Relaxed structures from a DFT study of N on O's site in Y2O3 (Ia-3)

They can include metastable forms and reference structures, such as a clean host or a free molecule. Learned potentials proposed many of the starting structures, and made any amorphous part.

A periodic cell (NO95Y64, charge -1), relaxed in DD-r2SCAN (26.7% exact exchange):
160
Lattice="0 -10.5661 -10.5661 10.5661 0 10.5661 -10.5661 -10.5661 0" pbc="T T T"
O -1.598 -11.828 -9.413
O -4.123 -14.244 -9.308
O -6.546 -17.013 -8.973
Y -7.922 -18.485 -7.919
Y -4.938 -15.842 -7.927
Y -2.648 -13.2 -7.921
Y -0.342 -10.564 -7.925
O -6.551 -14.687 -6.948
O -3.99 -11.69 -6.907
O 1.271 -9.412 -6.887
O -4.134 -17.457 -6.554
O -1.145 -12.167 -6.551
O -6.439 -19.537 -6.549
O -8.967 -17.123 -6.452
O -3.664 -14.587 -6.458
O -1.592 -9.287 -6.446
Y -5.302 -13.226 -5.6
Y 0.01 -7.916 -5.63
Y -2.657 -16.192 -5.282
Y -2.636 -10.903 -5.288
Y 2.641 -10.222 -5.282
Y -7.879 -15.477 -5.25
Y -5.288 -18.492 -4.932
Y -0.002 -13.208 -4.936
O -3.679 -19.873 -4.122
O -6.9 -17.166 -4.132
O -1.6 -14.585 -4.129
O 1.607 -11.837 -4.126
O -3.677 -9.283 -4.134
O -1.155 -17.451 -4.015
N -6.418 -14.248 -4.007
O -4.081 -12.125 -4.031
O 1.15 -8.972 -4.017
O -1.159 -6.885 -4.017
O -4.008 -17.023 -3.685
O -9.336 -14.689 -3.678
O 1.268 -14.694 -3.679
O -1.255 -11.727 -3.681
O 4.015 -9.428 -3.677
Y -5.627 -15.82 -2.659
Y -7.88 -13.235 -2.672
Y -2.657 -13.211 -2.653
Y -4.939 -10.576 -2.65
Y -2.643 -18.489 -2.642
Y -0.347 -15.848 -2.642
Y 2.641 -13.208 -2.64
Y 0.344 -10.569 -2.642
Y 5.629 -10.567 -2.64
Y -2.644 -7.924 -2.643
Y 2.644 -7.923 -2.639
Y -0.347 -5.28 -2.643
O -1.266 -19.973 -1.599
O 1.27 -17.002 -1.605
O -3.997 -14.693 -1.58
O -6.543 -11.701 -1.58
O 4.016 -11.725 -1.604
O -1.27 -9.411 -1.604
O 1.256 -6.443 -1.599
O -1.15 -14.244 -1.27
O 1.16 -12.172 -1.268
O -4.127 -8.966 -1.271
O 6.439 -8.964 -1.267
O 4.099 -6.907 -1.25
O -1.163 -3.682 -1.264
O -1.599 -17.115 -1.155
O 3.681 -14.583 -1.157
O -9.428 -12.146 -1.249
O -3.675 -11.832 -1.163
O 6.884 -11.832 -1.153
O 1.593 -9.305 -1.151
O -1.609 -6.553 -1.153
O -6.886 -14.581 -1.095
Y 0.003 -18.489 -0.347
Y -5.286 -13.21 -0.346
Y 5.282 -13.206 -0.344
Y -0.003 -7.925 -0.345
Y 2.642 -16.194 0.003
Y -2.637 -15.5 0.002
Y -7.927 -10.916 -0.004
Y 2.642 -10.909 0.001
Y -2.645 -10.224 -0.004
Y 7.926 -10.218 0.001
Y 2.642 -5.632 0
Y -2.641 -4.937 0.002
Y 0.001 -13.207 0.345
Y -5.286 -7.929 0.343
Y 5.278 -7.92 0.342
Y 0.003 -2.638 0.343
O 1.602 -14.58 1.149
O -1.606 -11.833 1.157
O -6.885 -9.301 1.158
O 3.678 -9.296 1.157
O -3.679 -6.555 1.151
O 6.885 -6.545 1.157
O 1.592 -4.021 1.168
O 1.16 -17.449 1.263
O -4.124 -14.242 1.276
O -6.439 -12.172 1.277
O 4.129 -12.161 1.258
O -1.161 -8.966 1.268
O 9.413 -8.959 1.265
O 1.147 -6.891 1.274
O -1.262 -14.688 1.607
O 1.262 -11.714 1.594
O -4.018 -9.414 1.601
O 6.553 -9.398 1.596
O 4.014 -6.44 1.614
O -1.271 -4.129 1.603
O 1.269 -1.161 1.615
Y -2.639 -13.208 2.645
Y 2.647 -13.204 2.647
Y -5.632 -10.569 2.641
Y -0.347 -10.567 2.642
Y 4.944 -10.567 2.645
Y -2.647 -7.925 2.643
Y 2.64 -7.927 2.644
Y 7.928 -7.92 2.64
Y 0.338 -5.283 2.643
Y 5.628 -5.281 2.64
Y 2.64 -2.646 2.639
Y 0.36 -15.843 2.654
O -4.018 -11.723 3.684
O 1.263 -9.41 3.682
O -1.273 -6.444 3.683
O 9.299 -6.43 3.679
O 4.016 -4.129 3.685
O 1.156 -14.232 4.013
O -1.16 -12.165 4.017
O 4.127 -8.955 4.015
O 6.441 -6.883 4.015
O 1.157 -3.685 4.021
O 3.677 -11.813 4.106
O -1.606 -9.3 4.128
O 1.599 -6.551 4.131
O 6.883 -4.015 4.129
O 3.679 -1.271 4.13
Y -0.003 -7.925 4.941
Y 5.282 -2.642 4.939
Y -2.641 -10.914 5.287
Y 2.641 -10.229 5.284
Y 7.925 -5.627 5.283
Y 2.639 -4.939 5.283
Y 0.008 -13.21 5.634
Y 5.283 -7.924 5.626
O 1.582 -11.818 6.437
O 3.681 -6.548 6.439
O 8.947 -4.014 6.441
O 1.157 -8.955 6.552
O 4.126 -3.681 6.551
O 6.436 -1.606 6.552
O -1.275 -11.721 6.891
O 4.017 -9.407 6.881
O 6.548 -6.435 6.886
Y 0.349 -10.575 7.93
Y 2.642 -7.927 7.923
Y 4.938 -5.283 7.925
Y 7.925 -2.642 7.926
O 6.548 -4.127 8.963
O 4.129 -6.885 9.296
O 1.607 -9.29 9.411

A periodic cell (NO95Y64, charge +2, net moment 1 μB), relaxed in r2SCAN:
160
Lattice="0 -10.6089 -10.6089 10.6089 0 10.6089 -10.6089 -10.6089 0" pbc="T T T"
O -1.624 -11.885 -9.454
O -4.154 -14.311 -9.324
O -6.583 -17.074 -8.985
Y -7.959 -18.588 -7.951
Y -4.965 -15.929 -7.957
Y -2.668 -13.262 -7.967
Y -0.351 -10.616 -7.96
O -6.577 -14.716 -6.902
O -4.183 -11.798 -6.866
O 1.266 -9.473 -6.912
O -6.464 -19.622 -6.584
O -4.143 -17.524 -6.578
O -1.21 -12.218 -6.584
O -9.006 -17.214 -6.458
O -1.631 -9.348 -6.471
O -3.69 -14.649 -6.445
Y -5.243 -13.37 -5.576
Y -0.004 -7.982 -5.638
Y -2.643 -16.27 -5.301
Y -7.96 -15.598 -5.299
Y -2.675 -10.958 -5.297
Y 2.652 -10.281 -5.304
Y -5.302 -18.592 -4.97
Y -0.009 -13.256 -4.964
O -6.908 -17.216 -4.152
O -3.674 -19.959 -4.141
O -1.614 -14.64 -4.143
O 1.604 -11.89 -4.137
O -3.705 -9.338 -4.139
O -1.151 -17.524 -4.03
O -6.426 -14.386 -4.003
O -4.153 -12.234 -4.013
O 1.158 -9.013 -4.025
O -1.169 -6.923 -4.029
O -4.02 -17.091 -3.702
O -9.347 -14.764 -3.689
O 1.273 -14.745 -3.695
O -1.286 -11.761 -3.704
O 4.037 -9.474 -3.697
Y -2.661 -18.554 -2.66
Y -0.343 -15.903 -2.653
Y 5.656 -10.616 -2.65
Y 2.651 -7.978 -2.657
Y -5.619 -15.965 -2.643
Y -7.898 -13.369 -2.614
Y -2.644 -13.26 -2.641
Y 2.648 -13.255 -2.642
Y -4.964 -10.608 -2.643
Y 0.339 -10.615 -2.648
Y -2.652 -7.965 -2.641
Y -0.35 -5.332 -2.644
O -1.279 -20.056 -1.598
O 1.275 -17.054 -1.592
O -4.026 -14.762 -1.607
O -6.587 -11.796 -1.64
O 4.038 -11.765 -1.556
O -1.278 -9.452 -1.606
O 1.272 -6.476 -1.615
O -9.449 -12.211 -1.404
O -1.158 -14.304 -1.273
O 1.161 -12.216 -1.257
O -4.154 -9.004 -1.271
O 6.473 -9 -1.279
O 4.137 -6.922 -1.277
O -1.156 -3.707 -1.28
O -1.609 -17.189 -1.16
O -6.907 -14.655 -1.163
O -3.702 -11.881 -1.155
O 6.927 -11.885 -1.154
O -1.615 -6.583 -1.152
O 3.705 -14.628 -1.135
O 1.606 -9.345 -1.145
Y -0.004 -18.533 -0.318
Y -5.286 -13.263 -0.342
Y 5.307 -13.258 -0.321
Y -0.007 -7.966 -0.345
Y 2.665 -16.259 0.009
Y -2.652 -15.571 -0.001
Y -7.945 -10.953 -0.018
Y 2.64 -10.95 0.015
Y -2.655 -10.264 0.002
Y 7.961 -10.264 -0.005
Y 2.637 -5.654 -0.01
Y -2.655 -4.962 0.003
Y -0.022 -13.259 0.34
Y 5.313 -7.922 0.312
Y -0.004 -2.649 0.32
Y -5.302 -7.961 0.351
O -6.914 -9.343 1.144
O 3.718 -9.312 1.136
O 1.598 -4.021 1.134
O 1.603 -14.647 1.161
O -1.606 -11.881 1.158
O -3.7 -6.575 1.164
O 6.915 -6.579 1.158
O 1.166 -17.528 1.275
O -4.146 -14.304 1.273
O -6.466 -12.216 1.256
O -1.158 -9.003 1.276
O 9.446 -9 1.275
O 1.158 -6.902 1.269
O 4.139 -12.209 1.402
O -1.276 -14.762 1.605
O 1.278 -11.787 1.64
O -4.031 -9.447 1.609
O 6.594 -9.445 1.588
O 4.031 -6.447 1.591
O -1.281 -4.12 1.607
O 1.265 -1.157 1.555
Y 0.315 -15.963 2.643
Y 2.579 -13.356 2.607
Y -2.659 -13.263 2.644
Y -5.646 -10.615 2.648
Y -0.348 -10.607 2.648
Y 5.041 -10.518 2.56
Y -2.66 -7.961 2.645
Y 2.647 -7.913 2.603
Y 0.341 -5.282 2.646
Y 2.655 -2.647 2.64
Y 7.97 -7.942 2.655
Y 5.647 -5.294 2.651
O -4.018 -11.762 3.704
O 1.272 -9.392 3.665
O -1.272 -6.458 3.689
O 9.326 -6.48 3.703
O 4.031 -4.137 3.693
O 1.127 -14.382 4.002
O -1.149 -12.24 4.019
O 4.187 -9.046 4.002
O 6.456 -6.919 4.026
O 1.154 -3.682 4.02
O -1.602 -9.337 4.142
O 1.62 -6.575 4.14
O 6.916 -4.033 4.144
O 3.699 -1.281 4.136
O 3.154 -12.135 4.763
Y -0.032 -7.924 4.935
Y 5.313 -2.648 4.963
Y -2.628 -10.963 5.299
Y 2.647 -9.976 5.305
Y 7.946 -5.663 5.302
Y 2.652 -4.943 5.304
Y -0.05 -13.378 5.588
Y 5.337 -7.928 5.67
N 2.222 -12.187 5.794
O 3.687 -6.574 6.465
O 8.993 -4.046 6.45
O 1.129 -9.027 6.598
O 4.15 -3.681 6.588
O 6.514 -1.611 6.584
O -1.122 -11.803 6.871
O 4.032 -9.391 6.94
O 6.574 -6.46 6.919
Y 0.278 -10.521 8.034
Y 2.662 -7.91 8.004
Y 4.964 -5.281 7.962
Y 7.973 -2.655 7.969
O 6.583 -4.121 9.005
O 4.147 -6.897 9.344
O 1.593 -9.313 9.465

A periodic cell (NO95Y64, net moment 1 μB), relaxed in r2SCAN:
160
Lattice="0 -10.6089 -10.6089 10.6089 0 10.6089 -10.6089 -10.6089 0" pbc="T T T"
O -1.613 -11.883 -9.446
O -4.149 -14.304 -9.329
O -6.581 -17.071 -8.997
Y -7.958 -18.568 -7.956
Y -4.965 -15.91 -7.951
Y -2.658 -13.261 -7.95
Y -0.346 -10.61 -7.956
O -6.583 -14.745 -6.908
O -4.033 -11.766 -6.911
O 1.273 -9.453 -6.913
O -6.465 -19.61 -6.578
O -4.147 -17.521 -6.576
O -1.161 -12.218 -6.577
O -9 -17.193 -6.466
O -3.703 -14.636 -6.456
O -1.61 -9.335 -6.466
Y -5.315 -13.254 -5.641
Y -0.001 -7.959 -5.649
Y -2.653 -16.256 -5.304
Y -7.961 -15.574 -5.302
Y -2.654 -10.953 -5.303
Y 2.651 -10.265 -5.304
Y -5.305 -18.568 -4.959
Y 0 -13.259 -4.959
O -3.696 -19.945 -4.146
O -6.91 -17.191 -4.146
O -1.608 -14.639 -4.146
O 1.608 -11.882 -4.144
O -3.692 -9.334 -4.144
O -1.156 -17.522 -4.033
O -6.473 -14.307 -4.022
O -4.146 -12.216 -4.028
O 1.158 -9.001 -4.03
O -1.164 -6.921 -4.029
O -4.027 -17.076 -3.694
O -9.345 -14.786 -3.701
O 1.274 -14.752 -3.695
O -1.274 -11.767 -3.696
O 4.03 -9.452 -3.695
Y -2.649 -18.566 -2.66
Y -5.646 -15.918 -2.652
Y -0.343 -15.913 -2.654
Y -2.652 -13.259 -2.652
Y 2.651 -13.259 -2.651
Y -4.97 -10.61 -2.653
Y 0.344 -10.609 -2.651
Y 5.649 -10.61 -2.651
Y 2.65 -7.958 -2.653
Y -7.967 -13.292 -2.62
Y -2.656 -7.961 -2.648
Y -0.355 -5.314 -2.646
O -1.26 -20.073 -1.62
O 1.276 -17.071 -1.609
O -4.027 -14.756 -1.612
O -6.579 -11.778 -1.599
O 4.029 -11.767 -1.605
O -1.276 -9.452 -1.606
O 1.271 -6.468 -1.606
O -1.158 -14.307 -1.275
O -9.457 -12.217 -1.273
O 1.158 -12.218 -1.273
O -4.151 -9.003 -1.272
O 6.475 -9 -1.277
O 4.146 -6.919 -1.279
O -1.162 -3.698 -1.267
O -1.607 -17.195 -1.161
O 3.693 -14.637 -1.158
O -3.695 -11.883 -1.159
O 6.909 -11.883 -1.153
O 1.606 -9.335 -1.158
O -1.614 -6.583 -1.152
O -6.901 -14.653 -1.143
Y 0.006 -18.566 -0.347
Y -5.301 -13.262 -0.344
Y 5.299 -13.261 -0.339
Y -0.003 -7.96 -0.341
Y 2.653 -16.255 0.002
Y -2.65 -15.571 -0.004
Y -7.956 -10.955 -0.001
Y 2.65 -10.953 0.002
Y -2.655 -10.264 0.001
Y 7.959 -10.266 0
Y 2.65 -5.653 -0.001
Y -2.656 -4.96 0.007
Y -0.001 -13.261 0.346
Y -5.306 -7.956 0.347
Y 5.309 -7.955 0.339
Y -0.006 -2.652 0.35
O 3.7 -9.331 1.149
O 1.61 -14.636 1.161
O -1.609 -11.882 1.156
O -6.916 -9.335 1.157
O -3.7 -6.578 1.164
O 6.917 -6.58 1.156
O 1.606 -4.029 1.156
O 1.16 -17.525 1.27
O -4.146 -14.31 1.27
O -6.463 -12.218 1.276
O 4.14 -12.217 1.28
O -1.162 -9.001 1.278
O 9.453 -9.001 1.269
O 1.157 -6.907 1.272
O -1.276 -14.756 1.606
O 1.271 -11.766 1.611
O 6.584 -9.452 1.602
O -4.033 -9.449 1.611
O 4.036 -6.456 1.597
O -1.278 -4.143 1.614
O 1.273 -1.159 1.608
Y 0.345 -15.919 2.646
Y -2.661 -13.259 2.643
Y 4.966 -10.604 2.645
Y 7.959 -7.956 2.649
Y 2.657 -7.941 2.637
Y 5.652 -5.304 2.65
Y 2.642 -13.252 2.665
Y -5.653 -10.609 2.653
Y -0.345 -10.609 2.659
Y -2.656 -7.957 2.653
Y 0.344 -5.3 2.653
Y 2.653 -2.652 2.651
O -4.037 -11.767 3.695
O 1.273 -9.415 3.665
O -1.276 -6.461 3.695
O 9.337 -6.465 3.696
O 4.032 -4.146 3.695
O 1.152 -14.32 4.025
O -1.184 -12.224 4.019
O 4.175 -8.971 4.002
O 6.471 -6.909 4.027
O 1.159 -3.692 4.029
O -1.609 -9.335 4.149
O 1.611 -6.571 4.143
O 6.915 -4.03 4.143
O 3.693 -1.276 4.146
O 3.696 -11.867 4.15
Y -0.001 -7.951 4.95
Y 5.305 -2.653 4.959
Y -2.656 -10.957 5.303
Y 2.674 -10.196 5.269
Y 7.951 -5.657 5.304
Y 2.652 -4.955 5.304
Y -0.051 -13.308 5.621
Y 5.314 -7.946 5.652
N 1.628 -11.903 6.379
O 3.694 -6.572 6.464
O 8.966 -4.05 6.486
O 1.159 -9.009 6.573
O 4.146 -3.692 6.58
O 6.463 -1.608 6.581
O -1.274 -11.777 6.911
O 4.047 -9.419 6.911
O 6.576 -6.463 6.917
Y 0.336 -10.61 7.956
Y 2.657 -7.955 7.958
Y 4.957 -5.301 7.959
Y 7.951 -2.655 7.966
O 6.574 -4.146 9.009
O 4.145 -6.911 9.337
O 1.609 -9.337 9.444

A periodic cell (NO95Y64, charge -1), relaxed in r2SCAN:
160
Lattice="0 -10.6089 -10.6089 10.6089 0 10.6089 -10.6089 -10.6089 0" pbc="T T T"
O -1.605 -11.878 -9.453
O -4.142 -14.301 -9.343
O -6.575 -17.08 -9.009
Y -7.955 -18.56 -7.951
Y -4.958 -15.906 -7.959
Y -2.659 -13.253 -7.953
Y -0.343 -10.607 -7.957
O -6.579 -14.749 -6.974
O -4.004 -11.735 -6.935
O 1.278 -9.452 -6.915
O -6.463 -19.616 -6.578
O -4.153 -17.528 -6.582
O -1.148 -12.216 -6.58
O -9.003 -17.195 -6.476
O -3.679 -14.644 -6.481
O -1.599 -9.323 -6.47
Y 0.01 -7.948 -5.652
Y -5.324 -13.281 -5.622
Y -2.668 -16.256 -5.303
Y -7.911 -15.542 -5.271
Y -2.647 -10.947 -5.309
Y 2.652 -10.264 -5.303
Y -5.309 -18.567 -4.954
Y -0.002 -13.261 -4.957
O -6.928 -17.236 -4.151
O -3.692 -9.319 -4.152
O -3.694 -19.951 -4.14
O -1.607 -14.642 -4.148
O 1.614 -11.887 -4.145
O -1.158 -17.522 -4.029
N -6.444 -14.307 -4.022
O -4.101 -12.175 -4.045
O 1.153 -9.008 -4.031
O -1.162 -6.913 -4.032
O -4.022 -17.09 -3.7
O -9.371 -14.751 -3.693
O 1.275 -14.756 -3.694
O -1.262 -11.773 -3.696
O 4.029 -9.468 -3.692
Y -2.654 -18.564 -2.653
Y -5.648 -15.884 -2.669
Y -0.347 -15.912 -2.652
Y -7.911 -13.289 -2.683
Y -2.667 -13.264 -2.664
Y 2.652 -13.261 -2.651
Y -4.959 -10.619 -2.66
Y 0.345 -10.611 -2.652
Y 5.651 -10.609 -2.651
Y -2.655 -7.956 -2.654
Y -0.348 -5.301 -2.654
Y 2.655 -7.955 -2.649
O -1.273 -20.056 -1.606
O 1.276 -17.068 -1.611
O -4.012 -14.754 -1.587
O 4.03 -11.77 -1.61
O -6.572 -11.748 -1.587
O -1.277 -9.451 -1.611
O 1.263 -6.467 -1.607
O -1.153 -14.302 -1.276
O -9.469 -12.194 -1.255
O 1.162 -12.221 -1.275
O -4.146 -9.002 -1.278
O 6.463 -9 -1.274
O 4.117 -6.935 -1.257
O -1.165 -3.697 -1.271
O -1.606 -17.186 -1.158
O 3.696 -14.64 -1.159
O -3.69 -11.882 -1.165
O 6.912 -11.882 -1.155
O 1.599 -9.34 -1.154
O -1.615 -6.582 -1.156
O -6.913 -14.639 -1.1
Y 0.003 -18.564 -0.347
Y -5.307 -13.264 -0.346
Y 5.304 -13.26 -0.345
Y -0.003 -7.957 -0.345
Y 2.653 -16.259 0.003
Y -2.648 -15.564 0.002
Y -7.96 -10.96 -0.004
Y 2.652 -10.952 0.002
Y -2.656 -10.266 -0.004
Y 7.958 -10.26 0.001
Y 2.652 -5.654 -0.001
Y -2.652 -4.958 0.002
Y 0.001 -13.261 0.346
Y -5.307 -7.961 0.344
Y 5.299 -7.952 0.343
Y 0.003 -2.649 0.343
O 1.609 -14.637 1.153
O -1.613 -11.883 1.16
O -6.913 -9.337 1.161
O 3.693 -9.332 1.16
O -3.694 -6.583 1.154
O 6.913 -6.573 1.159
O 1.599 -4.035 1.17
O 1.163 -17.52 1.27
O -4.143 -14.3 1.283
O -6.464 -12.222 1.283
O 4.148 -12.21 1.266
O -1.164 -9.002 1.275
O 9.453 -8.995 1.272
O 1.15 -6.919 1.281
O -1.269 -14.749 1.614
O 1.269 -11.76 1.601
O -4.032 -9.454 1.608
O 6.581 -9.439 1.603
O 4.028 -6.464 1.62
O -1.278 -4.147 1.61
O 1.276 -1.164 1.622
Y 2.651 -2.657 2.65
Y 0.36 -15.907 2.665
Y -2.65 -13.262 2.655
Y 2.657 -13.257 2.658
Y -5.654 -10.611 2.652
Y -0.348 -10.609 2.653
Y 4.965 -10.61 2.656
Y -2.657 -7.957 2.653
Y 2.65 -7.959 2.654
Y 7.96 -7.953 2.65
Y 0.339 -5.304 2.653
Y 5.65 -5.303 2.651
O -4.032 -11.768 3.698
O 1.27 -9.45 3.697
O -1.28 -6.468 3.697
O 9.334 -6.454 3.694
O 4.031 -4.148 3.7
O 1.159 -14.29 4.029
O -1.162 -12.214 4.032
O 4.146 -8.992 4.03
O 6.464 -6.911 4.029
O 1.159 -3.7 4.035
O 3.692 -11.864 4.126
O -1.613 -9.335 4.147
O 1.606 -6.579 4.149
O 6.911 -4.03 4.147
O 3.694 -1.278 4.149
Y -0.003 -7.957 4.962
Y 5.303 -2.653 4.959
Y -2.652 -10.957 5.308
Y 2.651 -10.271 5.306
Y 7.957 -5.649 5.305
Y 2.65 -4.96 5.305
Y 5.304 -7.956 5.648
Y 0.008 -13.263 5.656
O 1.589 -11.868 6.462
O 3.696 -6.576 6.463
O 8.984 -4.028 6.465
O 1.16 -8.992 6.58
O 4.145 -3.696 6.579
O 6.46 -1.612 6.58
O -1.282 -11.766 6.919
O 4.032 -9.448 6.91
O 6.577 -6.459 6.914
Y 0.35 -10.618 7.962
Y 2.652 -7.959 7.955
Y 4.958 -5.304 7.957
Y 7.957 -2.652 7.958
O 6.576 -4.146 8.999
O 4.148 -6.913 9.332
O 1.614 -9.326 9.451
